Relaxed structures: TiPtGe

Shear strain was applied to TiPtGe between [001] and [100]. The strain is the decrease of the right angle between them, in hundredths of a radian. Only the atoms relaxed in the strained cells.

TiPtGe (Pnma), +1.5% shear strain between [001] and [100], relaxed in r2SCAN (VASP):
{"group": "P2_1/m", "cell": {"a": 6.409, "b": 3.882, "c": 7.519, "beta": 90.86}, "sites": [["Ge", "2e", 0.2452, 0.75, 0.8789], ["Ge", "2e", 0.2546, 0.25, 0.3788], ["Pt", "2e", 0.1462, 0.75, 0.5643], ["Pt", "2e", 0.3541, 0.25, 0.0654], ["Ti", "2e", 0.0318, 0.75, 0.1812], ["Ti", "2e", 0.4691, 0.25, 0.6825]]}

TiPtGe (Pnma), +1.5% shear strain between [001] and [100], relaxed in PBEsol (VASP):
{"group": "P2_1/m", "cell": {"a": 6.34, "b": 3.869, "c": 7.49, "beta": 90.86}, "sites": [["Ge", "2e", 0.243, 0.75, 0.8786], ["Ge", "2e", 0.2567, 0.25, 0.3784], ["Pt", "2e", 0.1463, 0.75, 0.5626], ["Pt", "2e", 0.3541, 0.25, 0.0637], ["Ti", "2e", 0.0332, 0.75, 0.1828], ["Ti", "2e", 0.4678, 0.25, 0.6841]]}

TiPtGe (Pnma), +3% shear strain between [001] and [100], relaxed in r2SCAN (VASP):
{"group": "P2_1/m", "cell": {"a": 6.409, "b": 3.882, "c": 7.52, "beta": 91.72}, "sites": [["Ge", "2e", 0.2452, 0.75, 0.8789], ["Ge", "2e", 0.2546, 0.25, 0.3787], ["Pt", "2e", 0.1464, 0.75, 0.5636], ["Pt", "2e", 0.3541, 0.25, 0.0659], ["Ti", "2e", 0.0323, 0.75, 0.1805], ["Ti", "2e", 0.4695, 0.25, 0.6832]]}

TiPtGe (Pnma), +3% shear strain between [001] and [100], relaxed in PBEsol (VASP):
{"group": "P2_1/m", "cell": {"a": 6.34, "b": 3.869, "c": 7.491, "beta": 91.72}, "sites": [["Ge", "2e", 0.2428, 0.75, 0.8786], ["Ge", "2e", 0.2566, 0.25, 0.3782], ["Pt", "2e", 0.1467, 0.75, 0.5619], ["Pt", "2e", 0.3542, 0.25, 0.0641], ["Ti", "2e", 0.0337, 0.75, 0.1821], ["Ti", "2e", 0.4682, 0.25, 0.6848]]}

TiPtGe (Pnma), +4.5% shear strain between [001] and [100], relaxed in r2SCAN (VASP):
{"group": "P2_1/m", "cell": {"a": 6.41, "b": 3.882, "c": 7.521, "beta": 92.58}, "sites": [["Ge", "2e", 0.245, 0.75, 0.8789], ["Ge", "2e", 0.2545, 0.25, 0.3785], ["Pt", "2e", 0.1469, 0.75, 0.5629], ["Pt", "2e", 0.3541, 0.25, 0.0663], ["Ti", "2e", 0.0329, 0.75, 0.1798], ["Ti", "2e", 0.4698, 0.25, 0.6839]]}

TiPtGe (Pnma), +4.5% shear strain between [001] and [100], relaxed in PBEsol (VASP):
{"group": "P2_1/m", "cell": {"a": 6.341, "b": 3.869, "c": 7.492, "beta": 92.58}, "sites": [["Ge", "2e", 0.2427, 0.75, 0.8785], ["Ge", "2e", 0.2564, 0.25, 0.378], ["Pt", "2e", 0.1471, 0.75, 0.5612], ["Pt", "2e", 0.3543, 0.25, 0.0645], ["Ti", "2e", 0.0343, 0.75, 0.1813], ["Ti", "2e", 0.4686, 0.25, 0.6855]]}
